Relaxed structures from a DFT study of atomic N adsorbed on Ru(0001) precovered with 11.8 F per nm²

They can include metastable forms and reference structures, such as a clean host or a free molecule. Learned potentials proposed many of the starting structures, and made any amorphous part.

A slab (F12NRu64), relaxed in rev-vdW-DF2 with the first 32 atoms held:
77
Lattice="10.8425 0 0 -5.4212 9.3898 0 0 0 22.5" pbc="T T F"
Ru 0 1.565 6
Ru 2.711 1.565 6
Ru 5.421 1.565 6
Ru 8.132 1.565 6
Ru -1.355 3.912 6
Ru 1.355 3.912 6
Ru 4.066 3.912 6
Ru 6.777 3.912 6
Ru -2.711 6.26 6
Ru 0 6.26 6
Ru 2.711 6.26 6
Ru 5.421 6.26 6
Ru -4.066 8.607 6
Ru -1.355 8.607 6
Ru 1.355 8.607 6
Ru 4.066 8.607 6
Ru 1.355 0.783 8.138
Ru 4.066 0.783 8.138
Ru 6.777 0.783 8.138
Ru 9.487 0.783 8.138
Ru 0 3.13 8.138
Ru 2.711 3.13 8.138
Ru 5.421 3.13 8.138
Ru 8.132 3.13 8.138
Ru -1.355 5.477 8.138
Ru 1.355 5.477 8.138
Ru 4.066 5.477 8.138
Ru 6.777 5.477 8.138
Ru -2.711 7.825 8.138
Ru 0 7.825 8.138
Ru 2.711 7.825 8.138
Ru 5.421 7.825 8.138
Ru -0.006 1.568 10.267
Ru 2.704 1.557 10.275
Ru 5.431 1.554 10.279
Ru 8.141 1.567 10.268
Ru -1.353 3.903 10.268
Ru 1.353 3.908 10.297
Ru 4.066 3.908 10.289
Ru 6.78 3.91 10.3
Ru -2.697 6.256 10.279
Ru -0.013 6.256 10.278
Ru 2.71 6.26 10.289
Ru 5.425 6.262 10.289
Ru -4.062 8.617 10.275
Ru -1.355 8.607 10.253
Ru 1.352 8.62 10.278
Ru 4.068 8.611 10.297
Ru 1.328 0.797 12.334
Ru 6.805 0.799 12.338
Ru 9.486 0.786 12.347
Ru 4.065 0.852 12.347
Ru -0.004 3.128 12.348
Ru 2.719 3.106 12.342
Ru 5.415 3.112 12.338
Ru 8.136 3.127 12.347
Ru -1.356 5.443 12.338
Ru 1.343 5.491 12.341
Ru 4.068 5.476 12.338
Ru 6.788 5.491 12.338
Ru -2.772 7.79 12.347
Ru 2.692 7.828 12.341
Ru 5.445 7.828 12.341
Ru 0.066 7.786 12.355
N -1.349 8.603 13.34
F 2.573 4.619 13.911
F 5.568 4.609 13.913
F 4.061 7.195 13.91
F 4.046 2.241 13.967
F -3.984 7.111 13.967
F 1.258 7.095 13.971
F 1.431 0.737 14.219
F 6.696 0.737 14.221
F 9.484 0.653 14.223
F 0.109 3.196 14.223
F 8.02 3.192 14.223
F -1.359 5.567 14.221

A slab (F12NRu64), relaxed in rev-vdW-DF2 with the first 32 atoms held:
77
Lattice="10.8425 0 0 -5.4212 9.3898 0 0 0 22.5" pbc="T T F"
Ru 0 1.565 6
Ru 2.711 1.565 6
Ru 5.421 1.565 6
Ru 8.132 1.565 6
Ru -1.355 3.912 6
Ru 1.355 3.912 6
Ru 4.066 3.912 6
Ru 6.777 3.912 6
Ru -2.711 6.26 6
Ru 0 6.26 6
Ru 2.711 6.26 6
Ru 5.421 6.26 6
Ru -4.066 8.607 6
Ru -1.355 8.607 6
Ru 1.355 8.607 6
Ru 4.066 8.607 6
Ru 1.355 0.783 8.138
Ru 4.066 0.783 8.138
Ru 6.777 0.783 8.138
Ru 9.487 0.783 8.138
Ru 0 3.13 8.138
Ru 2.711 3.13 8.138
Ru 5.421 3.13 8.138
Ru 8.132 3.13 8.138
Ru -1.355 5.477 8.138
Ru 1.355 5.477 8.138
Ru 4.066 5.477 8.138
Ru 6.777 5.477 8.138
Ru -2.711 7.825 8.138
Ru 0 7.825 8.138
Ru 2.711 7.825 8.138
Ru 5.421 7.825 8.138
Ru -0.002 1.571 10.279
Ru 2.711 1.561 10.273
Ru 5.422 1.56 10.28
Ru 8.135 1.57 10.28
Ru -1.354 3.913 10.26
Ru 1.362 3.916 10.286
Ru 4.068 3.913 10.292
Ru 6.771 3.916 10.29
Ru -2.701 6.257 10.279
Ru -0.009 6.257 10.278
Ru 2.708 6.258 10.3
Ru 5.427 6.26 10.297
Ru -4.062 8.623 10.29
Ru -1.353 8.617 10.261
Ru 1.352 8.625 10.29
Ru 4.067 8.613 10.29
Ru 4.062 0.831 12.345
Ru 9.488 0.796 12.332
Ru -0.014 3.144 12.328
Ru 8.149 3.143 12.33
Ru -1.357 5.441 12.332
Ru 4.07 5.464 12.326
Ru 5.433 7.841 12.328
Ru 2.699 7.851 12.329
Ru 1.312 0.81 12.353
Ru 6.832 0.805 12.362
Ru 2.703 3.11 12.356
Ru 5.436 3.119 12.362
Ru 1.335 5.504 12.361
Ru 6.793 5.502 12.355
Ru -2.772 7.776 12.359
Ru 0.067 7.773 12.365
N -1.349 8.6 13.349
F 0.058 0.156 13.947
F 2.589 4.561 13.918
F 5.548 4.56 13.928
F 4.063 7.051 13.898
F 8.061 0.123 13.956
F 2.502 1.69 13.952
F 5.667 1.702 13.95
F 1.103 6.945 14.006
F -3.833 6.966 13.998
F 0.063 3.1 14.214
F 8.082 3.093 14.217
F -1.358 5.533 14.217

A slab (F12NRu64), relaxed in rev-vdW-DF2 with the first 32 atoms held:
77
Lattice="10.8425 0 0 -5.4212 9.3898 0 0 0 22.5" pbc="T T F"
Ru 0 1.565 6
Ru 2.711 1.565 6
Ru 5.421 1.565 6
Ru 8.132 1.565 6
Ru -1.355 3.912 6
Ru 1.355 3.912 6
Ru 4.066 3.912 6
Ru 6.777 3.912 6
Ru -2.711 6.26 6
Ru 0 6.26 6
Ru 2.711 6.26 6
Ru 5.421 6.26 6
Ru -4.066 8.607 6
Ru -1.355 8.607 6
Ru 1.355 8.607 6
Ru 4.066 8.607 6
Ru 1.355 0.783 8.138
Ru 4.066 0.783 8.138
Ru 6.777 0.783 8.138
Ru 9.487 0.783 8.138
Ru 0 3.13 8.138
Ru 2.711 3.13 8.138
Ru 5.421 3.13 8.138
Ru 8.132 3.13 8.138
Ru -1.355 5.477 8.138
Ru 1.355 5.477 8.138
Ru 4.066 5.477 8.138
Ru 6.777 5.477 8.138
Ru -2.711 7.825 8.138
Ru 0 7.825 8.138
Ru 2.711 7.825 8.138
Ru 5.421 7.825 8.138
Ru -0.002 1.582 10.263
Ru 2.717 1.569 10.266
Ru 5.421 1.554 10.292
Ru 8.138 1.566 10.285
Ru -1.348 3.909 10.261
Ru 1.365 3.92 10.289
Ru 4.068 3.912 10.298
Ru 6.777 3.909 10.293
Ru -2.698 6.255 10.277
Ru -0.007 6.26 10.279
Ru 2.712 6.259 10.301
Ru 5.426 6.253 10.29
Ru -4.051 8.613 10.269
Ru -1.342 8.615 10.26
Ru 1.357 8.626 10.292
Ru 4.071 8.615 10.292
Ru 1.288 0.788 12.287
Ru 0.007 3.142 12.328
Ru 8.166 3.147 12.335
Ru -1.352 5.443 12.331
Ru 4.084 5.469 12.336
Ru 6.797 5.496 12.342
Ru 5.445 7.822 12.312
Ru 2.711 7.853 12.326
Ru 4.021 0.836 12.365
Ru 6.836 0.813 12.382
Ru 9.524 0.796 12.353
Ru 2.72 3.076 12.382
Ru 5.455 3.108 12.371
Ru 1.337 5.517 12.359
Ru -2.768 7.781 12.352
Ru 0.063 7.785 12.371
N -1.355 8.589 13.363
F 8.112 0.122 13.947
F 2.59 4.6 13.895
F 5.516 4.579 13.924
F 4.083 7.088 13.901
F 0.143 0.36 13.979
F 5.859 1.76 13.97
F 3.095 1.891 14.045
F 1.105 6.943 14.006
F -3.885 7.014 13.982
F 0.13 3.118 14.213
F 8.143 3.127 14.22
F -1.362 5.54 14.216

A slab (F12NRu64), relaxed in rev-vdW-DF2 with the first 32 atoms held:
77
Lattice="10.8425 0 0 -5.4212 9.3898 0 0 0 22.5" pbc="T T F"
Ru 0 1.565 6
Ru 2.711 1.565 6
Ru 5.421 1.565 6
Ru 8.132 1.565 6
Ru -1.355 3.912 6
Ru 1.355 3.912 6
Ru 4.066 3.912 6
Ru 6.777 3.912 6
Ru -2.711 6.26 6
Ru 0 6.26 6
Ru 2.711 6.26 6
Ru 5.421 6.26 6
Ru -4.066 8.607 6
Ru -1.355 8.607 6
Ru 1.355 8.607 6
Ru 4.066 8.607 6
Ru 1.355 0.783 8.138
Ru 4.066 0.783 8.138
Ru 6.777 0.783 8.138
Ru 9.487 0.783 8.138
Ru 0 3.13 8.138
Ru 2.711 3.13 8.138
Ru 5.421 3.13 8.138
Ru 8.132 3.13 8.138
Ru -1.355 5.477 8.138
Ru 1.355 5.477 8.138
Ru 4.066 5.477 8.138
Ru 6.777 5.477 8.138
Ru -2.711 7.825 8.138
Ru 0 7.825 8.138
Ru 2.711 7.825 8.138
Ru 5.421 7.825 8.138
Ru -0.008 1.569 10.271
Ru 2.719 1.571 10.273
Ru 5.408 1.571 10.291
Ru 8.118 1.56 10.289
Ru -1.362 3.909 10.293
Ru 1.34 3.912 10.272
Ru 4.061 3.904 10.286
Ru 6.771 3.915 10.302
Ru -2.716 6.261 10.299
Ru -0.008 6.256 10.273
Ru 2.713 6.261 10.258
Ru 5.407 6.26 10.288
Ru -4.069 8.608 10.271
Ru -1.346 8.595 10.296
Ru 1.351 8.62 10.281
Ru 4.057 8.61 10.266
Ru 1.353 0.8 12.307
Ru 5.391 3.126 12.315
Ru 8.132 3.115 12.318
Ru 1.402 5.479 12.273
Ru 6.753 5.498 12.326
Ru 0.041 7.81 12.347
Ru 2.685 7.793 12.346
Ru 4.023 0.771 12.357
Ru 6.723 0.792 12.38
Ru 9.485 0.867 12.363
Ru -0.015 3.1 12.367
Ru 2.691 3.118 12.361
Ru 4.062 5.439 12.379
Ru -1.341 5.504 12.377
Ru 5.495 7.796 12.367
Ru -2.749 7.861 12.368
N 4.077 8.621 13.352
F 6.78 2.249 13.938
F 3.905 2.302 13.936
F 1.31 3.639 13.937
F -2.636 4.746 13.909
F -1.18 2.243 13.993
F 5.279 4.8 13.964
F 2.739 6.064 13.965
F -0.414 6.402 13.994
F -4.098 7.25 13.996
F -1.8 8.861 13.971
F 0.999 8.904 13.998
F 1.289 0.819 14.197

A slab (F12NRu64), relaxed in rev-vdW-DF2 with the first 32 atoms held:
77
Lattice="10.8425 0 0 -5.4212 9.3898 0 0 0 22.5" pbc="T T F"
Ru 0 1.565 6
Ru 2.711 1.565 6
Ru 5.421 1.565 6
Ru 8.132 1.565 6
Ru -1.355 3.912 6
Ru 1.355 3.912 6
Ru 4.066 3.912 6
Ru 6.777 3.912 6
Ru -2.711 6.26 6
Ru 0 6.26 6
Ru 2.711 6.26 6
Ru 5.421 6.26 6
Ru -4.066 8.607 6
Ru -1.355 8.607 6
Ru 1.355 8.607 6
Ru 4.066 8.607 6
Ru 1.355 0.783 8.138
Ru 4.066 0.783 8.138
Ru 6.777 0.783 8.138
Ru 9.487 0.783 8.138
Ru 0 3.13 8.138
Ru 2.711 3.13 8.138
Ru 5.421 3.13 8.138
Ru 8.132 3.13 8.138
Ru -1.355 5.477 8.138
Ru 1.355 5.477 8.138
Ru 4.066 5.477 8.138
Ru 6.777 5.477 8.138
Ru -2.711 7.825 8.138
Ru 0 7.825 8.138
Ru 2.711 7.825 8.138
Ru 5.421 7.825 8.138
Ru 0.008 1.561 10.261
Ru 2.72 1.573 10.289
Ru 5.423 1.565 10.298
Ru 8.132 1.562 10.294
Ru -1.341 3.908 10.277
Ru 1.349 3.912 10.279
Ru 4.068 3.911 10.301
Ru 6.782 3.906 10.289
Ru -2.696 6.265 10.268
Ru 0.013 6.268 10.26
Ru 2.712 6.279 10.292
Ru 5.426 6.267 10.292
Ru -4.068 8.624 10.262
Ru -1.349 8.611 10.266
Ru 1.355 8.597 10.292
Ru 4.072 8.608 10.285
Ru 1.363 0.794 12.328
Ru 9.521 0.8 12.334
Ru 0.004 3.095 12.331
Ru 5.441 3.121 12.335
Ru 8.153 3.148 12.34
Ru 4.066 5.505 12.327
Ru 6.802 5.474 12.312
Ru -2.778 7.83 12.287
Ru 4.075 0.73 12.382
Ru 6.81 0.762 12.372
Ru 2.693 3.169 12.36
Ru -1.412 5.434 12.352
Ru 1.419 5.437 12.37
Ru 5.458 7.837 12.353
Ru -0.045 7.879 12.364
Ru 2.769 7.855 12.381
N 0.002 6.242 13.363
F 6.877 2.233 13.924
F 3.943 2.252 13.896
F 5.439 4.739 13.9
F 4.051 7.168 13.945
F 2.464 4.599 14.006
F -2.537 4.675 13.981
F -3.921 7.4 13.979
F 1.8 8.806 13.971
F -0.967 8.936 14.045
F 1.484 0.772 14.213
F 9.499 0.781 14.22
F -0.005 3.195 14.215
